Relaxed structures from a DFT study of these cases:
- interstitial Cl in IrAl (Pm-3m)
- Cl on Ir's site in IrAl (Pm-3m)
- Cl on Al's site in IrAl (Pm-3m)

They can include metastable forms and reference structures, such as a clean host or a free molecule. Learned potentials proposed many of the starting structures, and made any amorphous part.

A periodic cell (Al108ClIr108), relaxed in r2SCAN:
217
Lattice="8.9818 8.9818 8.9818 -8.9818 8.9818 -8.9818 -8.9818 -8.9818 8.9818" pbc="T T T"
Ir -6.018 8.954 -5.964
Ir -8.982 8.703 -5.557
Al -4.494 7.481 -4.49
Al -4.51 10.466 -4.493
Al -10.549 7.368 -4.389
Al -7.415 7.368 -4.389
Ir -11.993 5.959 -2.966
Ir -5.97 5.959 -2.966
Ir -5.985 8.98 -2.977
Ir -3 11.963 -3.001
Ir -8.982 5.939 -2.942
Ir -8.982 8.941 -2.853
Al -10.484 1.491 -1.488
Al -7.479 1.491 -1.488
Al -10.482 4.469 -1.478
Al -7.482 4.469 -1.478
Al -4.495 4.504 -1.509
Al -10.481 7.474 -1.463
Al -7.483 7.474 -1.463
Al -4.493 7.495 -1.496
Al -4.5 10.48 -1.499
Al -4.502 13.46 -1.499
Ir -3.028 3.06 -0.055
Ir -8.982 -0.002 0.006
Ir -11.98 2.989 0.002
Ir -8.982 2.98 0.008
Ir -5.983 2.989 0.002
Ir -8.982 5.969 0.016
Ir -5.988 5.987 0.007
Ir -3 6.018 -0.005
Ir -8.982 8.978 0.038
Ir -5.986 8.984 0.007
Ir -2.999 8.993 -0.004
Ir -3.001 11.964 -0.003
Ir -3.006 14.934 -0.007
Al -13.497 -1.492 1.497
Al -10.483 -1.497 1.497
Al -7.48 -1.497 1.497
Al -4.466 -1.492 1.497
Cl 0 0.707 1.497
Al -13.461 1.475 1.497
Al -10.484 1.49 1.497
Al -7.48 1.49 1.497
Al -4.503 1.475 1.497
Al -16.14 1.735 1.497
Al -1.823 1.735 1.497
Al -10.483 4.479 1.497
Al -7.48 4.479 1.497
Al -4.494 4.509 1.497
Al -1.493 4.573 1.497
Al 1.493 4.573 1.497
Al -10.477 7.483 1.497
Al -7.487 7.483 1.497
Al -4.492 7.495 1.497
Al -1.502 7.524 1.497
Al -4.495 10.481 1.497
Al -1.499 10.479 1.497
Al -1.488 13.439 1.497
Al 1.488 13.439 1.497
Al -4.497 13.461 1.497
Al -1.478 16.378 1.497
Al 1.478 16.378 1.497
Ir -8.982 -2.986 2.989
Ir -11.979 -0.004 2.992
Ir -8.982 -0.002 2.988
Ir -5.985 -0.004 2.992
Ir -2.964 -0.028 3.018
Ir -11.98 2.989 2.992
Ir -8.982 2.98 2.986
Ir -5.983 2.989 2.992
Ir -3.028 3.06 3.049
Ir 3.028 3.06 3.049
Ir 0 3.19 3.015
Ir -8.982 5.969 2.977
Ir -5.988 5.987 2.987
Ir -3 6.018 2.999
Ir 3 6.018 2.999
Ir 0 6.099 3
Ir -8.982 8.978 2.956
Ir -5.986 8.984 2.987
Ir -2.999 8.993 2.998
Ir 0 9.013 3.002
Ir 0 11.939 3.005
Ir -3.001 11.964 2.997
Ir -3.006 14.934 3
Ir 0 14.854 3.017
Al -10.479 -4.483 4.483
Al -7.484 -4.483 4.483
Al -10.482 -1.491 4.482
Al -7.482 -1.491 4.482
Al -4.488 -1.501 4.492
Al -10.484 1.491 4.482
Al -7.479 1.491 4.482
Al -4.472 1.484 4.489
Al -1.435 1.514 4.488
Al 1.435 1.514 4.488
Al -10.482 4.469 4.471
Al -7.482 4.469 4.471
Al -4.495 4.504 4.503
Al -1.485 4.536 4.511
Al 1.485 4.536 4.511
Al 4.495 4.504 4.503
Al -10.481 7.474 4.457
Al -7.483 7.474 4.457
Al -4.493 7.495 4.49
Al -1.499 7.509 4.5
Al 1.499 7.509 4.5
Al -4.5 10.48 4.493
Al -1.501 10.475 4.499
Al 1.501 10.475 4.499
Al -1.498 13.439 4.505
Al 1.498 13.439 4.505
Al -4.502 13.46 4.493
Ir -8.982 8.941 5.847
Ir -8.982 5.939 5.936
Ir -11.974 -2.985 5.982
Ir -8.982 -2.967 5.97
Ir -5.99 -2.985 5.982
Ir -11.978 0.002 5.982
Ir -8.982 0.005 5.974
Ir -5.986 0.002 5.982
Ir -2.997 -0.002 6.005
Ir -8.982 2.973 5.972
Ir -5.982 2.982 5.981
Ir -2.983 2.993 5.997
Ir 0 3.017 6.018
Ir 2.983 2.993 5.997
Ir -11.993 5.959 5.96
Ir -5.97 5.959 5.96
Ir -2.992 5.997 5.994
Ir 0 6.015 6.006
Ir 2.992 5.997 5.994
Ir -5.985 8.98 5.971
Ir -2.996 8.984 5.994
Ir 0 8.986 6.002
Ir 2.996 8.984 5.994
Ir -3 11.963 5.995
Ir 0 11.954 6.004
Ir 3 11.963 5.995
Al -10.549 7.368 7.383
Al -7.415 7.368 7.383
Al -10.417 -7.468 7.487
Al -7.546 -7.468 7.487
Al -4.486 -4.478 7.473
Al -10.466 -4.446 7.465
Al -7.497 -4.446 7.465
Al -10.481 -1.473 7.476
Al -7.482 -1.473 7.476
Al -4.489 -1.486 7.486
Al -10.482 1.493 7.477
Al -7.481 1.493 7.477
Al -4.482 1.498 7.483
Al -1.484 1.494 7.497
Al 1.484 1.494 7.497
Al -10.48 4.457 7.47
Al -7.484 4.457 7.47
Al -4.48 4.478 7.482
Al -1.497 4.499 7.493
Al 1.497 4.499 7.493
Al -4.494 7.481 7.484
Al -1.5 7.49 7.494
Al 1.5 7.49 7.494
Al 4.494 7.481 7.484
Al -4.51 10.466 7.487
Al 4.51 10.466 7.487
Ir -8.982 8.703 8.551
Ir -5.954 -5.922 8.927
Ir -8.982 -5.792 8.961
Ir -5.982 -2.964 8.977
Ir -2.993 -2.995 8.989
Ir -8.982 -2.882 8.976
Ir -8.982 0.031 8.974
Ir -5.982 0.011 8.978
Ir -2.996 0.002 8.989
Ir -8.982 2.957 8.971
Ir -5.981 2.983 8.979
Ir -2.988 2.993 8.986
Ir 0 3.006 8.992
Ir 2.988 2.993 8.986
Ir -8.982 5.872 8.959
Ir -5.976 5.952 8.975
Ir -2.996 5.989 8.985
Ir 0 5.995 8.987
Ir 2.996 5.989 8.985
Ir -6.018 8.954 8.958
Ir -2.997 8.977 8.984
Ir 2.997 8.977 8.984
Ir 6.018 8.954 8.958
Al -4.488 -4.473 10.479
Al -7.48 -1.458 10.479
Al -4.49 -1.487 10.479
Al -7.483 1.497 10.479
Al -4.487 1.499 10.479
Al -1.492 1.498 10.479
Al 1.492 1.498 10.479
Al -4.485 4.479 10.479
Al -1.497 4.496 10.479
Al 1.497 4.496 10.479
Ir -2.993 -2.995 11.968
Ir -5.982 0.011 11.979
Ir -2.996 0.002 11.969
Ir -5.981 2.983 11.979
Ir -2.988 2.993 11.972
Ir 0 3.006 11.965
Ir 2.988 2.993 11.972
Ir -5.976 5.952 11.982
Ir -2.996 5.989 11.973
Ir 2.996 5.989 11.973
Al -4.489 -1.486 13.471
Al -4.482 1.498 13.475
Al -1.484 1.494 13.461
Al 1.484 1.494 13.461
Al -4.48 4.478 13.475
Ir 0 3.017 14.94
Ir -2.997 -0.002 14.953
Ir -2.983 2.993 14.96
Ir 2.983 2.993 14.96

A periodic cell (Al108ClIr107), relaxed in r2SCAN:
216
Lattice="8.9818 8.9818 8.9818 -8.9818 8.9818 -8.9818 -8.9818 -8.9818 8.9818" pbc="T T T"
Al -7.528 7.532 -7.528
Al -7.409 10.47 -7.409
Ir -8.982 5.986 -5.982
Ir -5.992 5.994 -5.992
Ir -5.971 8.97 -5.971
Ir -5.969 11.981 -5.969
Ir -8.982 8.949 -5.895
Al -10.476 4.497 -4.498
Al -7.487 4.497 -4.498
Al -10.477 7.484 -4.475
Al -7.487 7.484 -4.475
Al -4.489 7.481 -4.489
Al -7.493 10.468 -4.474
Al -4.486 10.474 -4.486
Al -4.48 13.48 -4.48
Ir -8.982 5.983 -2.987
Ir -5.988 5.987 -2.99
Ir -2.996 5.987 -2.996
Ir -5.982 8.981 -2.985
Ir -2.991 8.981 -2.991
Ir -5.985 11.976 -2.989
Ir -2.991 11.976 -2.991
Al -10.471 1.497 -1.499
Al -7.492 1.497 -1.499
Al -13.473 4.485 -1.495
Al -10.478 4.49 -1.498
Al -7.485 4.49 -1.498
Al -4.491 4.485 -1.495
Al -1.508 4.495 -1.508
Al -7.484 7.484 -1.49
Al -4.489 7.484 -1.496
Al -1.497 7.485 -1.497
Al -4.487 10.48 -1.496
Al -1.495 10.479 -1.495
Al -1.492 13.481 -1.492
Ir -11.916 0.002 0
Ir -8.982 -0.001 0
Ir -6.048 0.002 0
Cl 0 0.655 0
Ir -14.973 2.983 0
Ir -11.969 2.998 0
Ir -8.982 2.997 0
Ir -5.995 2.998 0
Ir -2.99 2.983 0
Ir 0 3.137 0
Ir -8.982 5.983 0
Ir -5.988 5.988 0
Ir -2.997 5.989 0
Ir 0 6.025 0
Ir -5.982 8.981 0
Ir -2.993 8.983 0
Ir 0 8.982 0
Ir -5.985 11.976 0
Ir -2.993 11.976 0
Ir 0 11.955 0
Ir 0 14.954 0
Al -10.472 -1.498 1.498
Al -7.492 -1.498 1.498
Al -1.454 -1.45 1.454
Al -13.456 1.486 1.489
Al -10.471 1.497 1.499
Al -7.492 1.497 1.499
Al -4.508 1.486 1.489
Al -13.473 4.485 1.495
Al -10.478 4.49 1.498
Al -7.485 4.49 1.498
Al -4.491 4.485 1.495
Al -1.508 4.495 1.508
Al 1.508 4.495 1.508
Al -7.484 7.484 1.49
Al -4.489 7.484 1.496
Al -1.497 7.485 1.497
Al 1.497 7.485 1.497
Al -4.487 10.48 1.496
Al -1.495 10.479 1.495
Al 1.495 10.479 1.495
Al -1.492 13.481 1.492
Al 1.492 13.481 1.492
Al -1.573 1.488 1.573
Ir -11.972 -2.995 2.994
Ir -8.982 -2.994 2.994
Ir -5.992 -2.995 2.994
Ir -2.99 -2.987 2.99
Ir -11.967 -0.001 3
Ir -8.982 -0.001 3
Ir -5.996 -0.001 3
Ir -3.011 -0.012 3.011
Ir -11.97 2.994 2.997
Ir -8.982 2.994 2.997
Ir -5.993 2.994 2.997
Ir -3.013 2.999 3.013
Ir 0 2.983 2.99
Ir -8.982 5.983 2.987
Ir -5.988 5.987 2.99
Ir -2.996 5.987 2.996
Ir 0 5.989 2.997
Ir 2.996 5.987 2.996
Ir -5.982 8.981 2.985
Ir -2.991 8.981 2.991
Ir 0 8.983 2.993
Ir 2.991 8.981 2.991
Ir -5.985 11.976 2.989
Ir -2.991 11.976 2.991
Ir 0 11.976 2.993
Ir 2.991 11.976 2.991
Al -10.478 -1.498 4.493
Al -7.486 -1.498 4.493
Al -4.493 -1.501 4.493
Al -10.477 1.499 4.494
Al -7.486 1.499 4.494
Al -4.496 1.492 4.496
Al -1.489 1.486 4.508
Al -10.476 4.497 4.498
Al -7.487 4.497 4.498
Al -4.502 4.498 4.502
Al -1.495 4.485 4.491
Al 1.495 4.485 4.491
Al -10.477 7.484 4.475
Al -7.487 7.484 4.475
Al -4.489 7.481 4.489
Al -1.496 7.484 4.489
Al 1.496 7.484 4.489
Al 4.489 7.481 4.489
Al -7.493 10.468 4.474
Al -4.486 10.474 4.486
Al -1.496 10.48 4.487
Al 1.496 10.48 4.487
Al 4.486 10.474 4.486
Al -4.48 13.48 4.48
Al 4.48 13.48 4.48
Ir -8.982 8.949 5.895
Ir -8.982 -2.993 5.985
Ir -5.986 -2.995 5.986
Ir -2.994 -2.995 5.992
Ir -8.982 0.001 5.989
Ir -5.991 -0.001 5.991
Ir -3 -0.001 5.996
Ir 0 0.002 6.048
Ir -8.982 2.994 5.989
Ir -5.991 2.994 5.991
Ir -2.997 2.994 5.993
Ir 0 2.998 5.995
Ir -8.982 5.986 5.982
Ir -5.992 5.994 5.992
Ir -2.99 5.987 5.988
Ir 0 5.988 5.988
Ir 2.99 5.987 5.988
Ir 5.992 5.994 5.992
Ir -5.971 8.97 5.971
Ir -2.985 8.981 5.982
Ir 0 8.981 5.982
Ir 2.985 8.981 5.982
Ir 5.971 8.97 5.971
Ir -5.969 11.981 5.969
Ir -2.989 11.976 5.985
Ir 0 11.976 5.985
Ir 2.989 11.976 5.985
Ir 5.969 11.981 5.969
Al -7.409 10.47 7.409
Al 7.409 10.47 7.409
Al -7.474 -4.487 7.474
Al -7.485 -1.497 7.485
Al -4.493 -1.498 7.486
Al -1.498 -1.498 7.492
Al -7.487 1.497 7.487
Al -4.494 1.499 7.486
Al -1.499 1.497 7.492
Al 1.499 1.497 7.492
Al -7.49 4.499 7.49
Al -4.498 4.497 7.487
Al -1.498 4.49 7.485
Al 1.498 4.49 7.485
Al 4.498 4.497 7.487
Al -7.528 7.532 7.528
Al -4.475 7.484 7.487
Al -1.49 7.484 7.484
Al 1.49 7.484 7.484
Al 4.475 7.484 7.487
Al 7.528 7.532 7.528
Al -4.474 10.468 7.493
Al 4.474 10.468 7.493
Ir -5.985 -2.993 8.982
Ir -2.994 -2.994 8.982
Ir -5.989 0.001 8.982
Ir -3 -0.001 8.982
Ir 0 -0.001 8.982
Ir -5.989 2.994 8.982
Ir -2.997 2.994 8.982
Ir 0 2.997 8.982
Ir -5.982 5.986 8.982
Ir -2.987 5.983 8.982
Ir 0 5.983 8.982
Ir 2.987 5.983 8.982
Ir 5.982 5.986 8.982
Ir -5.895 8.949 8.982
Ir 5.895 8.949 8.982
Al -4.493 -1.498 10.478
Al -1.498 -1.498 10.472
Al -4.494 1.499 10.477
Al -1.499 1.497 10.471
Al 1.499 1.497 10.471
Al -4.498 4.497 10.476
Al -1.498 4.49 10.478
Al 1.498 4.49 10.478
Al 4.498 4.497 10.476
Al -4.475 7.484 10.477
Al 4.475 7.484 10.477
Ir 0 0.002 11.916
Ir -2.994 -2.995 11.972
Ir -3 -0.001 11.967
Ir -2.997 2.994 11.97
Ir 0 2.998 11.969
Al -1.489 1.486 13.456
Al -1.495 4.485 13.473
Al 1.495 4.485 13.473
Ir 0 2.983 14.973

A periodic cell (Al107ClIr108), relaxed in r2SCAN:
216
Lattice="8.9818 8.9818 8.9818 -8.9818 8.9818 -8.9818 -8.9818 -8.9818 8.9818" pbc="T T T"
Al -7.485 7.507 -7.485
Ir -5.911 8.905 -5.911
Al -7.485 7.487 -4.493
Al -4.487 7.481 -4.487
Al -4.493 10.479 -4.493
Ir -8.98 2.993 -2.994
Ir -5.989 2.993 -2.994
Ir -8.981 5.985 -2.991
Ir -5.989 5.985 -2.991
Ir -2.994 5.988 -2.994
Ir -5.99 8.984 -2.961
Ir -2.991 8.983 -2.991
Ir -2.991 11.975 -2.991
Al -13.475 1.497 -1.495
Al -10.475 1.497 -1.495
Al -7.485 1.497 -1.497
Al -4.494 1.497 -1.495
Al -1.495 1.497 -1.495
Al -10.478 4.489 -1.495
Al -7.485 4.492 -1.498
Al -4.492 4.489 -1.495
Al -1.501 4.495 -1.501
Al -7.485 7.486 -1.493
Al -4.492 7.486 -1.496
Al -1.495 7.486 -1.495
Al -4.492 10.479 -1.493
Al -1.498 10.479 -1.498
Al -1.495 13.472 -1.495
Ir -0.077 3.071 -0.077
Ir -11.943 0.002 0.002
Ir -3.027 0.002 0.002
Ir -11.943 2.992 0.002
Ir -8.971 2.996 -0.002
Ir -5.998 2.996 -0.002
Ir -3.027 2.992 0.002
Ir -8.98 5.988 0.001
Ir -5.989 5.988 0.001
Ir -2.997 5.991 0.001
Ir 0.002 6.021 0.002
Ir -5.986 8.98 0.01
Ir -2.994 8.983 0.001
Ir -0.002 8.992 -0.002
Ir -2.994 11.974 0.001
Ir -0.002 11.965 -0.002
Ir 0.002 14.937 0.002
Al -13.475 -1.495 1.497
Al -10.475 -1.495 1.497
Al -7.485 -1.497 1.497
Al -4.494 -1.495 1.497
Al -1.495 -1.495 1.497
Al -13.495 1.497 1.497
Al -10.47 1.497 1.497
Al -7.485 1.497 1.497
Al -4.499 1.497 1.497
Al -1.475 1.497 1.497
Cl 1.497 1.497 1.497
Al -10.475 4.489 1.497
Al -7.485 4.491 1.497
Al -4.494 4.489 1.497
Al -1.495 4.489 1.497
Al 1.497 4.469 1.497
Al -7.485 7.484 1.497
Al -4.49 7.484 1.497
Al -1.495 7.488 1.497
Al 1.497 7.493 1.497
Al -4.49 10.479 1.497
Al -1.497 10.479 1.497
Al 1.497 10.479 1.497
Al -1.495 13.469 1.497
Al 1.497 13.464 1.497
Ir -8.98 -2.994 2.993
Ir -5.989 -2.994 2.993
Ir -11.943 0.002 2.992
Ir -8.971 -0.002 2.996
Ir -5.998 -0.002 2.996
Ir -3.027 0.002 2.992
Ir -11.943 2.992 2.992
Ir -8.971 2.996 2.996
Ir -5.998 2.996 2.996
Ir -3.027 2.992 2.992
Ir -8.98 5.988 2.993
Ir -5.989 5.988 2.993
Ir -2.997 5.991 2.993
Ir 0.002 6.021 2.992
Ir 2.992 6.021 2.992
Ir -5.986 8.98 2.984
Ir -2.994 8.983 2.993
Ir -0.002 8.992 2.996
Ir 2.996 8.992 2.996
Ir -2.994 11.974 2.993
Ir -0.002 11.965 2.996
Ir 2.996 11.965 2.996
Ir 0.002 14.937 2.992
Ir 2.992 14.937 2.992
Ir -0.077 -0.077 3.071
Ir -0.077 3.071 3.071
Ir 3.071 3.071 3.071
Al -10.478 -1.495 4.489
Al -7.485 -1.498 4.492
Al -4.492 -1.495 4.489
Al -1.501 -1.501 4.495
Al -10.475 1.497 4.489
Al -7.485 1.497 4.491
Al -4.494 1.497 4.489
Al -1.495 1.497 4.489
Al 1.497 1.497 4.469
Al -10.478 4.489 4.489
Al -7.485 4.492 4.492
Al -4.492 4.489 4.489
Al -1.501 4.495 4.495
Al 1.497 4.489 4.489
Al 4.495 4.495 4.495
Al -7.485 7.486 4.487
Al -4.492 7.486 4.49
Al -1.495 7.486 4.489
Al 1.497 7.488 4.489
Al 4.489 7.486 4.489
Al -4.492 10.479 4.487
Al -1.498 10.479 4.492
Al 1.497 10.479 4.491
Al 4.492 10.479 4.492
Al -1.495 13.472 4.489
Al 1.497 13.469 4.489
Al 4.489 13.472 4.489
Ir -8.981 -2.991 5.985
Ir -5.989 -2.991 5.985
Ir -2.994 -2.994 5.988
Ir -8.98 0.001 5.988
Ir -5.989 0.001 5.988
Ir -2.997 0.001 5.991
Ir 0.002 0.002 6.021
Ir -8.98 2.993 5.988
Ir -5.989 2.993 5.988
Ir -2.997 2.993 5.991
Ir 0.002 2.992 6.021
Ir 2.992 2.992 6.021
Ir -8.981 5.985 5.985
Ir -5.989 5.985 5.985
Ir -2.994 5.988 5.988
Ir 0.001 5.991 5.991
Ir 2.993 5.991 5.991
Ir 5.988 5.988 5.988
Ir -5.99 8.984 5.955
Ir -2.991 8.983 5.985
Ir 0.001 8.983 5.988
Ir 2.993 8.983 5.988
Ir 5.985 8.983 5.985
Ir -2.991 11.975 5.985
Ir 5.985 11.975 5.985
Al -7.485 -7.485 7.507
Al -7.485 -4.493 7.487
Al -4.487 -4.487 7.481
Al -7.485 -1.493 7.486
Al -4.492 -1.496 7.486
Al -1.495 -1.495 7.486
Al -7.485 1.497 7.484
Al -4.49 1.497 7.484
Al -1.495 1.497 7.488
Al 1.497 1.497 7.493
Al -7.485 4.487 7.486
Al -4.492 4.49 7.486
Al -1.495 4.489 7.486
Al 1.497 4.489 7.488
Al 4.489 4.489 7.486
Al -7.485 7.487 7.487
Al -4.487 7.481 7.481
Al -1.496 7.486 7.486
Al 1.497 7.484 7.484
Al 4.49 7.486 7.486
Al 7.481 7.481 7.481
Ir -5.911 -5.911 8.905
Ir -5.911 8.905 8.905
Ir 8.905 8.905 8.905
Ir -5.99 -2.961 8.984
Ir -2.991 -2.991 8.983
Ir -5.986 0.01 8.98
Ir -2.994 0.001 8.983
Ir -0.002 -0.002 8.992
Ir -5.986 2.984 8.98
Ir -2.994 2.993 8.983
Ir -0.002 2.996 8.992
Ir 2.996 2.996 8.992
Ir -5.99 5.955 8.984
Ir -2.991 5.985 8.983
Ir 0.001 5.988 8.983
Ir 2.993 5.988 8.983
Ir 5.985 5.985 8.983
Ir 0.01 8.98 8.98
Ir 2.984 8.98 8.98
Al -4.493 -4.493 10.479
Al -4.492 -1.493 10.479
Al -1.498 -1.498 10.479
Al -4.49 1.497 10.479
Al -1.497 1.497 10.479
Al 1.497 1.497 10.479
Al -4.492 4.487 10.479
Al -1.498 4.492 10.479
Al 1.497 4.491 10.479
Al 4.492 4.492 10.479
Ir -2.991 -2.991 11.975
Ir -2.994 0.001 11.974
Ir -0.002 -0.002 11.965
Ir -2.994 2.993 11.974
Ir -0.002 2.996 11.965
Ir 2.996 2.996 11.965
Ir -2.991 5.985 11.975
Ir 5.985 5.985 11.975
Al -1.495 -1.495 13.472
Al -1.495 1.497 13.469
Al 1.497 1.497 13.464
Al -1.495 4.489 13.472
Al 1.497 4.489 13.469
Al 4.489 4.489 13.472
Ir 0.002 0.002 14.937
Ir 0.002 2.992 14.937
Ir 2.992 2.992 14.937
